Relaxed structures from a DFT study of these cases:
- (cyclopentadienyl)tris(dimethylamido)hafnium adsorbed on a full inhibitor layer of pivalic acid (bound by tBuCOOH + OH* → C5H9O2* + H2O; 3.3 per nm²) on amorphous HfO2 with 6.7 OH per nm²
- the reaction O-H* + HfCp(NMe2)3 → O-Hf(C5H5)(NMe2)2* + HNMe2 (HfCp(NMe2)3 = (cyclopentadienyl)tris(dimethylamido)hafnium) at a full inhibitor layer of pivalic acid (bound by tBuCOOH + OH* → C5H9O2* + H2O; 3.3 per nm²) on amorphous HfO2 with 6.7 OH per nm²
- the reaction [C5H9O2]* + HfCp(NMe2)3 → NMe2* + [C5H9O2]Hf(C5H5)(NMe2)2* (HfCp(NMe2)3 = (cyclopentadienyl)tris(dimethylamido)hafnium) at a full inhibitor layer of pivalic acid (bound by tBuCOOH + OH* → C5H9O2* + H2O; 3.3 per nm²) on amorphous HfO2 with 6.7 OH per nm²
- (cyclopentadienyl)tris(dimethylamido)hafnium adsorbed on a full inhibitor layer of pivalic acid (bound by tBuCOOH + OH* → C5H9O2* + H2O; 3.3 per nm²), less one molecule per cell, on amorphous HfO2 with 6.7 OH per nm²
- the reaction [C5H9O2]* + HfCp(NMe2)3 → NMe2* + [C5H9O2]Hf(C5H5)(NMe2)2* (HfCp(NMe2)3 = (cyclopentadienyl)tris(dimethylamido)hafnium) at a full inhibitor layer of pivalic acid (bound by tBuCOOH + OH* → C5H9O2* + H2O; 3.3 per nm²), less one molecule per cell, on amorphous HfO2 with 6.7 OH per nm²
- the reaction O-H* + HfCp(NMe2)3 → O-Hf(C5H5)(NMe2)2* + HNMe2 (HfCp(NMe2)3 = (cyclopentadienyl)tris(dimethylamido)hafnium) at a full inhibitor layer of pivalic acid (bound by tBuCOOH + OH* → C5H9O2* + H2O; 3.3 per nm²), less one molecule per cell, on amorphous HfO2 with 6.7 OH per nm²

They can include metastable forms and reference structures, such as a clean host or a free molecule. Learned potentials proposed many of the starting structures, and made any amorphous part.

A slab (C24H54Hf29N2O66), relaxed in r2SCAN+rVV10 with the first 49 atoms held:
175
Lattice="11.0452 0 0 -0.3012 10.8186 0 0 0 32.5" pbc="T T F"
H 3.936 6.808 6
O 4.147 7.473 6.655
H 0.503 1.544 7.021
H 2.618 3.776 7.005
O 1.034 0.885 7.479
O 1.971 3.436 7.627
H 6.892 8.544 7.691
O 1.544 9.102 7.869
O 9.528 8.735 8.066
Hf 3.057 7.979 8.209
H 4.377 10.627 8.22
O 2.018 6.307 8.3
O 4.565 9.685 8.312
O 6.901 8.257 8.61
Hf -0.088 9.996 8.559
O 10.165 4.413 8.75
Hf 2.333 1.742 8.914
O 4.261 1.958 8.916
Hf 1.026 4.792 8.981
H 6.879 6.044 8.958
O 9.872 0.572 9.287
O 6.962 5.309 9.578
O 7.571 2.533 9.751
Hf 8.725 8.243 9.782
O 1.72 0.124 9.932
Hf 5.617 9.168 10.042
O 1.548 3.061 10.13
Hf 8.717 4.309 10.109
O 3.958 7.954 10.117
Hf 5.618 2.347 10.356
O 9.403 6.454 10.389
O 10.53 9.066 10.431
O 5.564 0.263 10.567
Hf 8.797 1.012 10.78
O 7.66 9.826 10.836
O 0.983 5.385 10.872
O 5.046 4.194 10.951
O 6.887 7.56 10.973
O 9.74 2.813 11.216
Hf 6.206 5.764 11.69
O 1.466 8.172 11.661
Hf 0.733 10.249 11.7
Hf -0.152 6.857 11.828
Hf 0.517 3.438 11.92
O 7.726 4.499 11.956
O 4.279 2.079 12.061
O 6.846 1.814 12.203
Hf 3.387 7.977 12.179
O 5.192 9.052 12.168
O 9.99 0.186 12.25
O 1.034 1.491 12.367
O 4.185 6.152 12.364
O 10.254 5.032 12.564
O 2.829 10.186 12.635
Hf 5.148 0.305 12.702
Hf 4.025 3.979 12.761
O 9.381 8.123 12.776
Hf 7.338 8.709 12.791
O 2.034 4.148 13.141
O 6.77 6.877 13.483
Hf 7.423 3.172 13.587
O 5.775 4.325 13.59
O 6.607 10.434 13.644
O 0.451 9.909 13.714
O 0.387 6.83 13.856
Hf 10.763 1.053 13.979
O -0.046 3.137 14.132
O 8.845 1.749 14.32
O 2.992 8.083 14.26
O 3.759 2.832 14.509
Hf 10.218 5.12 14.539
O 4.385 0.217 14.742
Hf 10.111 8.606 14.709
O 8.256 4.731 14.77
Hf 2.237 10.068 14.757
O 7.909 8.711 14.908
Hf 1.856 3.345 15.035
O 1.59 1.191 15.129
O 6.516 1.91 15.078
H 5.004 6.478 15.161
Hf 7.916 0.193 15.313
O 3.204 5.251 15.28
Hf 1.819 6.825 15.342
O 9.615 10.514 15.348
Hf 7.498 6.66 15.409
O 9.553 6.815 15.535
O 0.756 4.984 15.797
O 0.864 8.578 15.807
Hf 4.743 1.889 15.877
O 5.482 6.397 16.007
H 10.566 2.287 16.311
H 6.438 3.931 16.764
O 3 3.209 16.895
O 5.513 3.682 16.89
O 2.824 9.793 16.938
H 0.328 0.199 17.144
Hf 4.077 5.175 17.059
O 7.375 0.296 17.248
H 9.47 3.298 17.239
O 2.781 6.862 17.229
C 10.313 2.608 17.329
O 7.885 5.464 17.3
O 7.706 7.627 17.433
O 4.136 0.84 17.598
H 2.86 7.755 17.584
H 0.128 3.176 17.718
H 2.693 2.901 17.755
C 3.27 10.544 17.836
H 10.795 5.51 17.926
C 8.211 6.556 17.879
H 10.561 7.994 18.042
N 10.01 1.466 18.144
C 0.087 0.55 18.152
H 0.987 1.049 18.553
H 7.571 3.933 18.581
H 10.619 10.497 18.767
Hf 8.217 0.943 18.933
H 5.405 2.383 18.915
H 9.772 4.476 18.923
C 10.245 5.448 18.866
O 3.304 4.582 19.027
O 4.977 5.98 19.023
C 9.235 6.578 18.999
C 9.985 7.898 18.967
H 4.784 8.615 18.995
H 1.223 9.304 18.962
H 9.315 8.748 19.065
H 2.418 8.058 19.295
C 3.207 10.111 19.296
H 5.373 10.244 19.343
C 7.414 3.215 19.37
C 2.113 9.075 19.539
C 6.26 2.418 19.566
C 4.595 9.518 19.581
C 4.158 5.274 19.684
H -0.076 5.523 19.685
H 10.689 7.913 19.804
H 3.886 1.344 19.958
H 2.209 0.823 20.134
C 3.249 0.5 20.204
C 8.446 6.414 20.301
N 8.508 10.375 20.337
H 8.01 5.423 20.371
H 7.639 7.137 20.353
C 8.292 2.969 20.463
H 6.894 9.05 20.524
H 9.262 3.415 20.617
H 1.846 9.069 20.598
H 4.669 9.263 20.641
H 10.505 0.782 20.683
C 6.433 1.687 20.761
H 2.176 6.297 21.149
C 7.659 9.526 21.135
C 9.682 10.741 21.112
H 3.433 0.214 21.243
H 5.746 0.967 21.179
C 4.101 5.26 21.202
H 9.112 6.564 21.156
H 10.399 9.906 21.159
C 7.677 2.04 21.316
H 2.526 3.756 21.274
H 3.576 7.373 21.306
H 4.165 3.103 21.431
H 6.17 4.69 21.521
H 5.901 6.437 21.471
C 3.163 6.41 21.604
H 8.24 8.732 21.617
C 3.515 3.937 21.696
C 5.483 5.489 21.803
H 7.154 10.088 21.943
H 9.721 0.184 22.148
H 8.101 1.63 22.219
H 3.044 6.407 22.69
H 3.43 3.969 22.784
H 5.404 5.505 22.893

A slab (C15H38Hf28O66), relaxed in r2SCAN+rVV10 with the first 49 atoms held:
147
Lattice="11.0452 0 0 -0.3012 10.8186 0 0 0 30" pbc="T T F"
H 3.936 6.808 6
O 4.147 7.473 6.655
H 0.503 1.544 7.021
H 2.618 3.776 7.005
O 1.034 0.885 7.479
O 1.971 3.436 7.627
H 6.892 8.544 7.691
O 1.544 9.102 7.87
O 9.528 8.735 8.066
Hf 3.057 7.979 8.209
H 4.377 10.627 8.22
O 2.018 6.307 8.3
O 4.565 9.685 8.312
O 6.901 8.257 8.61
Hf -0.088 9.996 8.559
O 10.165 4.413 8.75
Hf 2.333 1.742 8.914
O 4.261 1.958 8.916
Hf 1.026 4.792 8.981
H 6.879 6.044 8.958
O 9.872 0.572 9.287
O 6.962 5.309 9.578
O 7.571 2.533 9.751
Hf 8.725 8.243 9.782
O 1.72 0.124 9.932
Hf 5.617 9.168 10.042
O 1.548 3.061 10.13
Hf 8.717 4.309 10.109
O 3.958 7.954 10.117
Hf 5.618 2.347 10.356
O 9.403 6.454 10.389
O 10.53 9.066 10.431
O 5.564 0.263 10.567
Hf 8.797 1.012 10.78
O 7.66 9.826 10.836
O 0.983 5.385 10.872
O 5.046 4.194 10.951
O 6.887 7.56 10.973
O 9.74 2.813 11.216
Hf 6.206 5.764 11.69
O 1.466 8.172 11.661
Hf 0.733 10.249 11.7
Hf -0.152 6.857 11.828
Hf 0.517 3.438 11.92
O 7.726 4.499 11.956
O 4.279 2.079 12.061
O 6.846 1.814 12.203
Hf 3.387 7.977 12.179
O 5.192 9.052 12.168
O 9.992 0.182 12.257
O 1.028 1.491 12.376
O 4.182 6.146 12.355
O 10.271 5.019 12.595
O 2.814 10.19 12.595
Hf 5.11 0.306 12.679
Hf 4.044 3.954 12.806
O 9.397 8.114 12.791
Hf 7.366 8.707 12.751
O 2.062 4.079 13.138
O 6.797 6.886 13.447
O 6.65 10.468 13.523
Hf 7.482 3.184 13.558
O 5.812 4.389 13.593
O 0.452 9.906 13.73
O 0.42 6.815 13.876
Hf 10.798 1.058 14.006
O -0.016 3.132 14.212
O 2.973 8.096 14.247
O 8.874 1.765 14.251
O 3.872 2.798 14.596
Hf 10.276 5.129 14.584
O 4.396 0.172 14.682
Hf 10.131 8.616 14.739
Hf 2.248 10.055 14.762
O 8.299 4.723 14.851
O 7.887 8.748 14.893
O 6.558 2.005 14.991
H 5.632 5.178 14.965
Hf 7.867 0.218 15.146
Hf 1.926 3.321 15.066
O 1.601 1.179 15.153
O 3.21 5.185 15.245
Hf 7.512 6.672 15.342
Hf 1.885 6.817 15.384
O 9.584 10.534 15.377
O 9.539 6.826 15.561
O 0.796 4.991 15.847
O 5.767 5.667 15.846
O 0.85 8.538 15.835
Hf 4.874 1.711 15.966
O 6.514 0.258 16.7
O 2.978 3.189 16.933
O 2.784 9.879 16.87
Hf 4.161 5.03 17.003
H 6.427 3.622 17.066
O 3.071 6.854 17.146
H 5.92 10.252 17.144
O 5.506 3.375 17.201
O 7.384 7.251 17.325
H 3.406 7.661 17.555
O 5.648 8.609 17.617
O 4.022 0.862 17.754
H 2.72 2.909 17.817
C 2.982 10.661 17.837
C 6.735 8.145 17.987
H 0.346 10.709 18.014
H 9.303 8.958 18.103
H 8.285 10.414 18.219
H 1.442 8.498 18.555
H 1.291 1.396 18.701
C 8.633 9.526 18.752
C 1.159 0.324 18.875
O 5.131 5.857 18.903
O 3.348 4.609 19.027
C 2.211 10.446 19.13
C 7.459 8.658 19.232
H 8.795 6.961 19.437
C 1.972 8.961 19.388
H 2.919 8.435 19.542
H 6.18 10.385 19.541
C 4.304 5.209 19.615
H 9.206 9.863 19.619
H 0.528 0.206 19.758
C 8.03 7.474 20.019
H 3.393 1.344 20.128
C 6.514 9.499 20.084
C 3.22 0.284 20.312
H 7.251 6.751 20.257
H 1.372 8.84 20.294
H 5.627 8.928 20.364
H 3.884 10.633 20.503
H 5.624 3.245 20.897
H 6.609 4.715 20.913
H 8.478 7.833 20.949
H 7.02 9.824 20.996
C 4.468 5.08 21.118
H 2.604 0.183 21.209
H 3.129 3.378 21.325
C 5.732 4.235 21.347
H 5.499 6.985 21.323
H 2.338 4.939 21.533
H 3.752 7.084 21.576
C 3.255 4.382 21.729
C 4.639 6.468 21.74
H 5.895 4.109 22.42
H 3.389 4.305 22.81
H 4.786 6.367 22.818

A slab (C26H61Hf29N3O66), relaxed in r2SCAN+rVV10 with the first 49 atoms held:
185
Lattice="11.0452 0 0 -0.3012 10.8186 0 0 0 32.5" pbc="T T F"
H 3.936 6.808 6
O 4.147 7.473 6.655
H 0.503 1.544 7.021
H 2.618 3.776 7.005
O 1.034 0.885 7.479
O 1.971 3.436 7.627
H 6.892 8.544 7.691
O 1.544 9.102 7.869
O 9.528 8.735 8.066
Hf 3.057 7.979 8.209
H 4.377 10.627 8.22
O 2.018 6.307 8.3
O 4.565 9.685 8.312
O 6.901 8.257 8.61
Hf -0.088 9.996 8.559
O 10.165 4.413 8.75
Hf 2.333 1.742 8.914
O 4.261 1.958 8.916
Hf 1.026 4.792 8.981
H 6.879 6.044 8.958
O 9.872 0.572 9.287
O 6.962 5.309 9.578
O 7.571 2.533 9.751
Hf 8.725 8.243 9.782
O 1.72 0.124 9.932
Hf 5.617 9.168 10.042
O 1.548 3.061 10.13
Hf 8.717 4.309 10.109
O 3.958 7.954 10.117
Hf 5.618 2.347 10.356
O 9.403 6.454 10.389
O 10.53 9.066 10.431
O 5.564 0.263 10.567
Hf 8.797 1.012 10.78
O 7.66 9.826 10.836
O 0.983 5.385 10.872
O 5.046 4.194 10.951
O 6.887 7.56 10.973
O 9.74 2.813 11.216
Hf 6.206 5.764 11.69
O 1.466 8.172 11.661
Hf 0.733 10.249 11.7
Hf -0.152 6.857 11.828
Hf 0.517 3.438 11.92
O 7.726 4.499 11.956
O 4.279 2.079 12.061
O 6.846 1.814 12.203
Hf 3.387 7.977 12.179
O 5.192 9.052 12.168
O 9.994 0.193 12.257
O 1.029 1.503 12.39
O 4.183 6.142 12.364
O 10.277 5.017 12.595
O 2.8 10.19 12.576
Hf 5.123 0.302 12.658
Hf 7.369 8.706 12.747
Hf 4.035 3.944 12.811
O 9.391 8.11 12.782
O 2.056 4.105 13.174
O 6.785 6.885 13.455
O 6.665 10.476 13.504
Hf 7.476 3.195 13.561
O 5.797 4.363 13.603
O 0.443 9.912 13.724
O 0.404 6.839 13.882
Hf 10.807 1.072 14.02
O 2.973 8.094 14.227
O 8.874 1.765 14.255
O -0.015 3.146 14.263
O 4.407 0.122 14.637
O 3.837 2.769 14.618
Hf 10.271 5.153 14.587
Hf 10.133 8.6 14.732
Hf 2.232 10.047 14.734
O 8.283 4.747 14.824
O 7.881 8.757 14.871
O 6.573 1.985 15.005
Hf 7.879 0.2 15.135
Hf 1.926 3.353 15.134
H 5.529 5.237 15.11
O 1.606 1.172 15.18
Hf 7.474 6.678 15.346
O 3.194 5.137 15.402
Hf 1.923 6.819 15.409
O 9.588 10.528 15.377
O 9.507 6.838 15.582
O 0.863 8.544 15.821
Hf 4.876 1.649 15.904
O 0.765 5.057 15.866
O 5.753 5.712 15.955
O 6.477 0.187 16.677
O 2.803 9.937 16.847
H 6.252 3.617 17.034
O 3.247 7.042 17.023
O 2.761 3.347 17.099
H 5.877 10.201 17.144
O 5.354 3.289 17.151
H 8.097 3.781 17.162
Hf 4.113 5.042 17.219
O 7.361 7.46 17.292
H 3.698 7.844 17.319
O 3.886 0.981 17.745
H 2.823 2.661 17.774
H 8.861 5.224 17.831
C 2.882 10.742 17.804
H 9.687 3.663 17.896
O 5.561 8.611 17.941
H 9.25 9.188 17.898
C 8.712 4.153 17.983
C 6.737 8.24 18.091
H 0.514 9.366 18.143
H 8.169 10.575 18.157
H 0.859 1.084 18.498
H 1.361 4.325 18.648
C 8.643 9.716 18.635
H 7.052 2.042 18.733
O 6.208 5.186 18.651
H 1.829 8.367 18.717
H 1.258 6.053 19
C 1.233 9.248 18.952
N 3.218 5.221 19.121
C 2.108 10.486 19.091
H 8.959 7.105 19.221
C 7.593 8.781 19.25
C 1.523 0.897 19.348
H 8.702 1.785 19.322
C 1.777 5.115 19.273
C 8.117 3.858 19.355
H 9.308 10.09 19.418
H 2.119 1.792 19.536
C 7.786 2.36 19.478
C 6.794 4.61 19.567
H 6.237 10.393 19.774
H 4.728 6.49 19.88
H 3.101 7.188 19.904
C 8.321 7.626 19.936
H 0.699 9.069 19.889
C 3.675 6.256 20.03
H 3.75 9.432 20.039
H 0.902 0.717 20.23
C 6.735 9.546 20.248
C 3.127 10.309 20.223
H 4.08 0.36 20.305
H 10.028 3.592 20.307
H 1.5 4.909 20.322
C 9.143 4.222 20.433
H 9.462 5.262 20.359
H 7.615 6.908 20.359
H 7.398 2.123 20.472
H 8.948 8.01 20.746
H 5.96 8.907 20.676
H 3.111 3.458 20.787
O 6.317 4.556 20.776
H 4.595 2.6 21.149
H 3.547 5.948 21.084
H 7.364 9.923 21.06
H 2.6 10.169 21.171
H 8.747 4.046 21.432
C 3.642 2.937 21.591
H 3.097 2.028 21.88
H 6.469 7.256 22.307
H 6.206 0.339 22.569
H 8.494 1.42 22.633
N 3.875 3.807 22.739
Hf 5.838 4.167 22.696
H 1.997 4.757 22.669
N 6.645 2.337 23.117
H 4.836 1.264 23.207
C 6.405 6.584 23.15
C 5.908 1.1 23.304
H 8.625 3.046 23.309
H 8.473 5.765 23.284
C 8.055 2.115 23.366
C 2.648 4.215 23.37
H 2.082 3.345 23.733
C 7.46 5.786 23.661
H 4.272 6.744 23.739
C 5.248 6.314 23.907
H 2.85 4.863 24.222
H 6.093 0.677 24.303
H 8.222 1.684 24.365
C 6.952 5.031 24.745
C 5.581 5.347 24.889
H 7.504 4.32 25.341
H 4.908 4.915 25.615

A slab (C26H61Hf29N3O66), relaxed in r2SCAN+rVV10 with the first 49 atoms held:
185
Lattice="11.0452 0 0 -0.3012 10.8186 0 0 0 32.5" pbc="T T F"
H 3.936 6.808 6
O 4.147 7.473 6.655
H 0.503 1.544 7.021
H 2.618 3.776 7.005
O 1.034 0.885 7.479
O 1.971 3.436 7.627
H 6.892 8.544 7.691
O 1.544 9.102 7.869
O 9.528 8.735 8.066
Hf 3.057 7.979 8.209
H 4.377 10.627 8.22
O 2.018 6.307 8.3
O 4.565 9.685 8.312
O 6.901 8.257 8.61
Hf -0.088 9.996 8.559
O 10.165 4.413 8.75
Hf 2.333 1.742 8.914
O 4.261 1.958 8.916
Hf 1.026 4.792 8.981
H 6.879 6.044 8.958
O 9.872 0.572 9.287
O 6.962 5.309 9.578
O 7.571 2.533 9.751
Hf 8.725 8.243 9.782
O 1.72 0.124 9.932
Hf 5.617 9.168 10.042
O 1.548 3.061 10.13
Hf 8.717 4.309 10.109
O 3.958 7.954 10.117
Hf 5.618 2.347 10.356
O 9.403 6.454 10.389
O 10.53 9.066 10.431
O 5.564 0.263 10.567
Hf 8.797 1.012 10.78
O 7.66 9.826 10.836
O 0.983 5.385 10.872
O 5.046 4.194 10.951
O 6.887 7.56 10.973
O 9.74 2.813 11.216
Hf 6.206 5.764 11.69
O 1.466 8.172 11.661
Hf 0.733 10.249 11.7
Hf -0.152 6.857 11.828
Hf 0.517 3.438 11.92
O 7.726 4.499 11.956
O 4.279 2.079 12.061
O 6.846 1.814 12.203
Hf 3.387 7.977 12.179
O 5.192 9.052 12.168
O 10.005 0.183 12.249
O 1.031 1.501 12.373
O 4.185 6.143 12.36
O 10.273 5.02 12.595
O 2.817 10.192 12.597
Hf 5.119 0.297 12.667
Hf 4.039 3.952 12.805
O 9.403 8.121 12.766
Hf 7.368 8.693 12.751
O 2.058 4.073 13.151
O 6.819 6.868 13.469
O 6.657 10.464 13.512
Hf 7.476 3.197 13.56
O 5.796 4.368 13.604
O 0.461 9.919 13.722
O 0.385 6.843 13.875
Hf 10.812 1.072 13.998
O 8.883 1.764 14.217
O -0.02 3.146 14.242
O 2.978 8.097 14.24
O 3.855 2.802 14.649
Hf 10.232 5.144 14.583
O 4.413 0.148 14.683
Hf 10.136 8.623 14.713
O 8.27 4.736 14.84
O 7.917 8.765 14.848
Hf 2.239 10.059 14.768
O 6.602 1.96 15.014
H 5.457 5.433 14.982
Hf 7.903 0.199 15.128
O 1.627 1.186 15.143
Hf 1.908 3.369 15.107
O 3.154 5.196 15.251
Hf 7.5 6.706 15.41
Hf 1.862 6.816 15.357
O 9.607 10.541 15.369
O 9.529 6.863 15.574
O 0.738 5.03 15.845
O 0.876 8.583 15.821
Hf 4.897 1.701 15.909
O 5.642 5.877 15.854
O 6.556 0.134 16.708
H 9.159 2.906 16.871
O 2.837 9.845 16.943
H 0.279 1.66 17.037
H 6.404 3.676 16.955
O 2.773 3.427 17.091
O 5.482 3.421 17.092
Hf 4.141 5.064 17.062
O 2.947 6.854 17.158
O 7.159 7.907 17.25
H 6.134 10.106 17.156
O 7.83 5.853 17.567
O 3.872 0.996 17.653
H 3.009 7.652 17.691
H 8.268 1.705 17.839
H 2.738 2.781 17.805
H 10.553 0.36 17.923
C 8.888 2.606 17.889
C 3.116 10.645 17.868
C 0.002 1.327 18.038
H 0.159 4.103 17.955
C 7.732 7.035 17.997
H 10.125 8.297 18.148
H 8.288 3.405 18.324
H 10.275 6.569 18.483
H 0.92 1.173 18.607
C 10.151 2.356 18.712
H 1.667 8.547 18.754
C 10.923 3.674 18.919
C 9.93 7.52 18.892
H 4.424 8.54 18.925
H 8.091 9.586 18.95
N 4.187 5.247 19.131
C 8.438 7.462 19.272
C 3.005 10.19 19.319
H 6.016 4.207 19.398
H 10.306 4.402 19.448
H 2.319 6.194 19.392
H 5.174 10.067 19.421
H 0.789 3.503 19.499
C 1.779 9.302 19.531
H 0.866 9.9 19.533
C 4.312 9.413 19.575
C 7.979 8.84 19.74
H 10.51 7.757 19.787
C 5.135 4.515 19.959
H 8.427 5.413 20.02
C 3.122 5.747 19.978
H 6.93 8.815 20.042
H 2.333 1.139 20.147
H 4.106 1.226 20.132
C 9.79 1.901 20.102
C 3.253 0.564 20.275
H 4.675 3.61 20.391
C 8.223 6.424 20.374
H 1.852 8.8 20.499
H 2.682 4.934 20.58
H 4.329 9.066 20.61
H 8.571 9.163 20.601
O 8.723 2.309 20.664
H 3.487 6.501 20.695
H 7.194 6.452 20.736
O 10.58 1.174 20.781
H 5.472 5.128 20.806
H 8.884 6.644 21.217
H 3.267 0.197 21.304
H 7.234 0.221 21.389
H 5.977 1.464 21.433
H 10.421 8.712 22.031
C 6.562 0.774 22.057
H 10.571 4.316 22.132
H 0.173 10.281 22.154
H 5.872 0.037 22.495
Hf 9.279 1.438 22.625
H 1.236 2.341 22.745
C 10.53 9.607 22.665
N 9.25 10.243 22.909
C 10.486 3.642 22.972
H 8.161 8.434 22.981
N 7.304 1.484 23.086
C 0.345 2.6 23.298
H 5.772 2.895 23.431
H -0.046 9.272 23.604
C 8.362 9.327 23.595
H 7.412 9.808 23.823
C 9.434 3.616 23.911
H 8.574 4.269 23.915
C 6.399 2.17 23.974
C 10.896 1.93 24.439
H 5.715 1.465 24.469
H 8.8 8.969 24.541
C 9.678 2.55 24.812
H 6.941 2.708 24.751
H 0.304 1.078 24.923
H 9.05 2.256 25.639

A slab (C15H38Hf28O66), relaxed in r2SCAN+rVV10 with the first 49 atoms held:
147
Lattice="11.0452 0 0 -0.3012 10.8186 0 0 0 30" pbc="T T F"
H 3.936 6.808 6
O 4.147 7.473 6.655
H 0.503 1.544 7.021
H 2.618 3.776 7.005
O 1.034 0.885 7.479
O 1.971 3.436 7.627
H 6.892 8.544 7.691
O 1.544 9.102 7.87
O 9.528 8.735 8.066
Hf 3.057 7.979 8.209
H 4.377 10.627 8.22
O 2.018 6.307 8.3
O 4.565 9.685 8.312
O 6.901 8.257 8.61
Hf -0.088 9.996 8.559
O 10.165 4.413 8.75
Hf 2.333 1.742 8.914
O 4.261 1.958 8.916
Hf 1.026 4.792 8.981
H 6.879 6.044 8.958
O 9.872 0.572 9.287
O 6.962 5.309 9.578
O 7.571 2.533 9.751
Hf 8.725 8.243 9.782
O 1.72 0.124 9.932
Hf 5.617 9.168 10.042
O 1.548 3.061 10.13
Hf 8.717 4.309 10.109
O 3.958 7.954 10.117
Hf 5.618 2.347 10.356
O 9.403 6.454 10.389
O 10.53 9.066 10.431
O 5.564 0.263 10.567
Hf 8.797 1.012 10.78
O 7.66 9.826 10.836
O 0.983 5.385 10.872
O 5.046 4.194 10.951
O 6.887 7.56 10.973
O 9.74 2.813 11.216
Hf 6.206 5.764 11.69
O 1.466 8.172 11.661
Hf 0.733 10.249 11.7
Hf -0.152 6.857 11.828
Hf 0.517 3.438 11.92
O 7.726 4.499 11.956
O 4.279 2.079 12.061
O 6.846 1.814 12.203
Hf 3.387 7.977 12.179
O 5.192 9.052 12.168
O 10.01 0.167 12.22
O 4.184 6.115 12.336
O 1.03 1.479 12.353
O 10.285 5.026 12.591
O 2.831 10.158 12.564
Hf 5.183 0.289 12.664
Hf 4.006 3.97 12.794
O 9.406 8.11 12.788
Hf 7.357 8.704 12.797
O 2.078 3.882 13.138
O 6.808 6.866 13.473
Hf 7.6 3.105 13.572
O 5.836 4.362 13.612
O 6.638 10.451 13.598
O 0.483 9.9 13.713
O 0.427 6.835 13.867
Hf 10.8 1.04 13.965
O 8.885 1.684 14.208
O -0.066 3.134 14.194
O 3.003 8.128 14.252
H 5.812 4.933 14.446
O 4.308 0.356 14.559
Hf 10.248 5.138 14.577
Hf 10.139 8.593 14.73
Hf 2.265 10.066 14.698
O 8.294 4.694 14.775
O 3.18 5.318 14.84
O 7.931 8.733 14.907
O 3.946 3.022 14.961
O 1.589 1.224 15.144
O 6.655 2.014 15.09
Hf 1.831 3.282 15.128
Hf 7.961 0.149 15.318
O 9.666 10.496 15.281
Hf 7.506 6.654 15.447
Hf 1.85 6.848 15.36
O 9.558 6.817 15.574
O 0.805 5.022 15.783
O 5.784 5.688 15.825
O 0.896 8.562 15.83
Hf 4.999 1.578 15.996
Hf 4.18 4.828 16.442
O 5.854 10.657 16.46
H 10.717 2.603 16.807
O 2.896 9.918 16.776
O 2.557 3.532 17.146
H 9.075 3.128 17.198
O 3.07 6.466 17.155
O 8.465 0.646 17.284
O 5.371 3.285 17.32
H 6.297 3.566 17.329
H 6.035 10.2 17.286
O 7.241 7.715 17.36
O 7.944 5.65 17.488
C 10.057 2.918 17.623
O 3.79 1.013 17.721
H 2.759 2.735 17.656
C 3.133 10.607 17.796
C 9.529 0.509 18.03
H 10.464 3.842 18.041
H 2.857 6.78 18.037
C 7.769 6.768 18.046
O 9.777 10.26 18.25
H 4.4 8.376 18.306
H 1.708 8.425 18.375
H 1.044 1.265 18.519
C 10.006 1.814 18.677
H 10.105 7.922 18.681
H 10.209 6.153 18.858
C 3.086 9.923 19.15
C 4.336 9.025 19.181
C 1.814 9.076 19.245
H 5.246 9.628 19.225
C 0.343 1.613 19.282
C 9.821 7.072 19.303
H 0.915 9.693 19.259
H 8.017 2.378 19.359
H 7.985 9.143 19.389
C 8.289 7.001 19.451
H 0.715 2.553 19.697
C 9.002 2.169 19.779
H 8.257 4.879 19.89
C 7.767 8.302 20.046
H 0.313 0.864 20.074
H 4.312 8.412 20.085
H 4.385 0.697 20.239
H 6.692 8.245 20.219
H 1.84 8.475 20.157
C 3.471 0.106 20.297
H 2.623 0.79 20.294
H 9.345 3.052 20.324
C 7.898 5.809 20.325
H 10.267 7.204 20.292
H 6.811 5.739 20.434
H 8.909 1.347 20.493
H 8.253 8.481 21.008
H 3.168 10.384 21.246
H 8.33 5.924 21.322
